Relaxed structures: I4/mmm Ca4As2O(001) on P42/mnm TiO2(100)

2 cells of Ca4As2O(001) on 3 of TiO2(100), with [010] along [010]; the film is strained by +1.3% and −2.1% in the plane and +0.4% along its normal. The learned potential PET-MAD placed the film on the substrate, for up to three pairs of terminations. DFT then relaxed up to 6 Å on each side of the interface, with the rest of the substrate held and the rest of the film rigid, and the same atoms of each slab alone.

The interface (12 As, 24 Ca, 54 O and 24 Ti atoms), relaxed in r2SCAN+rVV10:
114
Lattice="0 4.5875 0 -8.8722 0 0 0 0 53.76" pbc="T T F"
O -5.917 1.715 6.593
O -2.959 1.715 6.593
O -0.002 1.715 6.593
Ti -7.397 2.211 7.568
Ti -4.44 2.211 7.568
Ti -1.482 2.211 7.568
O -8.87 3.413 8.35
O -5.912 3.413 8.35
O -2.955 3.413 8.35
O -7.392 1.005 8.936
O -4.435 1.005 8.936
O -1.478 1.005 8.936
Ti -5.925 4.555 9.81
Ti -2.967 4.555 9.81
Ti -0.01 4.555 9.81
O -7.394 3.74 10.704
O -4.437 3.74 10.704
O -1.479 3.74 10.704
O -5.914 1.45 11.218
O -2.957 1.45 11.218
O 0.001 1.45 11.218
Ti -7.394 2.294 12.123
Ti -4.436 2.294 12.123
Ti -1.479 2.294 12.123
O -5.915 3.192 13.021
O -2.957 3.192 13.021
O 0 3.192 13.021
O -7.394 0.898 13.519
O -4.436 0.898 13.519
O -1.479 0.898 13.519
Ti -5.915 0 14.417
Ti -2.957 0 14.417
Ti 0 0 14.417
O -7.394 3.689 15.315
O -4.436 3.689 15.315
O -1.479 3.689 15.315
O -5.915 1.396 15.813
O -2.957 1.396 15.813
O 0 1.396 15.813
Ti -7.394 2.294 16.711
Ti -4.436 2.294 16.711
Ti -1.479 2.294 16.711
O -5.915 3.192 17.609
O -2.957 3.192 17.609
O 0 3.192 17.609
O -7.394 0.898 18.106
O -4.436 0.898 18.106
O -1.479 0.898 18.106
Ti -5.915 0 19.004
Ti -2.957 0 19.004
Ti 0 0 19.004
O -7.393 3.723 19.921
O -4.44 3.703 19.903
O -1.475 3.703 19.903
O -8.856 1.423 20.451
O -5.931 1.423 20.452
O -2.957 1.383 20.46
Ti -4.46 2.286 21.259
Ti -1.452 2.286 21.259
Ti -7.392 2.294 21.387
O -2.957 3.309 22.108
O -5.903 3.326 22.221
O -0.012 3.326 22.221
O -4.463 1.123 22.803
O -1.452 1.123 22.803
O -7.394 1.104 22.856
Ti -2.957 4.582 23.368
Ti -5.87 4.53 23.614
Ti -0.043 4.53 23.614
O -7.393 3.899 24.544
O -4.333 3.915 24.493
O -1.581 3.916 24.493
Ca -2.957 3.417 26.365
Ca -7.394 3.382 26.711
As -5.194 1.174 27.149
As -0.721 1.174 27.148
Ca -2.957 1.154 29.203
Ca -5.158 3.455 29.224
Ca -0.757 3.455 29.225
Ca -7.393 1.151 29.269
O -7.393 3.445 29.296
O -2.957 3.447 29.408
As -5.175 1.152 31.327
As -0.739 1.152 31.327
Ca -7.393 3.446 31.855
Ca -2.957 3.446 31.855
Ca -5.175 1.152 34.277
Ca -0.739 1.152 34.277
As -7.394 3.446 34.805
As -2.958 3.446 34.805
Ca -7.393 1.152 36.92
O -5.175 1.152 36.92
Ca -2.957 1.152 36.92
O -0.739 1.152 36.92
Ca -5.176 3.446 36.92
Ca -0.74 3.446 36.92
As -7.393 3.446 39.035
As -2.957 3.446 39.035
Ca -5.175 1.152 39.563
Ca -0.739 1.152 39.563
Ca -7.393 3.446 41.986
Ca -2.957 3.446 41.986
As -5.176 1.152 42.513
As -0.74 1.152 42.513
Ca -7.394 1.151 44.625
Ca -2.958 1.151 44.625
Ca -5.177 3.444 44.613
Ca -0.741 3.444 44.613
O -7.394 3.445 44.669
O -2.958 3.445 44.669
As -5.176 1.149 46.739
As -0.74 1.149 46.739
Ca -7.395 3.452 47.146
Ca -2.959 3.452 47.146

The strained slab of I4/mmm Ca4As2O(001) alone (12 As, 24 Ca and 6 O atoms), relaxed in r2SCAN+rVV10:
42
Lattice="0 4.5875 0 -8.8722 0 0 0 0 33.6" pbc="T T F"
Ca -7.392 3.433 6.568
Ca -2.956 3.432 6.567
As -5.175 1.13 6.975
As -0.741 1.131 6.975
O -7.392 3.426 9.033
O -2.956 3.426 9.038
Ca -7.394 1.133 9.086
Ca -2.958 1.133 9.089
Ca -5.174 3.425 9.104
Ca -0.739 3.426 9.103
As -5.174 1.133 11.214
As -0.738 1.133 11.214
Ca -7.392 3.426 11.742
Ca -2.956 3.426 11.742
Ca -5.174 1.133 14.164
Ca -0.738 1.133 14.164
As -7.392 3.426 14.692
As -2.956 3.426 14.692
Ca -7.392 1.133 16.808
O -5.174 1.133 16.807
Ca -2.956 1.133 16.808
O -0.738 1.133 16.807
Ca -5.174 3.427 16.807
Ca -0.738 3.427 16.807
As -7.392 3.427 18.922
As -2.956 3.427 18.922
Ca -5.174 1.133 19.45
Ca -0.738 1.133 19.45
Ca -7.392 3.426 21.873
Ca -2.956 3.426 21.873
As -5.174 1.133 22.4
As -0.738 1.133 22.4
Ca -7.393 1.132 24.512
Ca -2.957 1.132 24.512
Ca -5.175 3.425 24.5
Ca -0.739 3.425 24.5
O -7.393 3.426 24.556
O -2.957 3.426 24.556
As -5.174 1.13 26.626
As -0.738 1.13 26.626
Ca -7.394 3.432 27.033
Ca -2.957 3.432 27.033
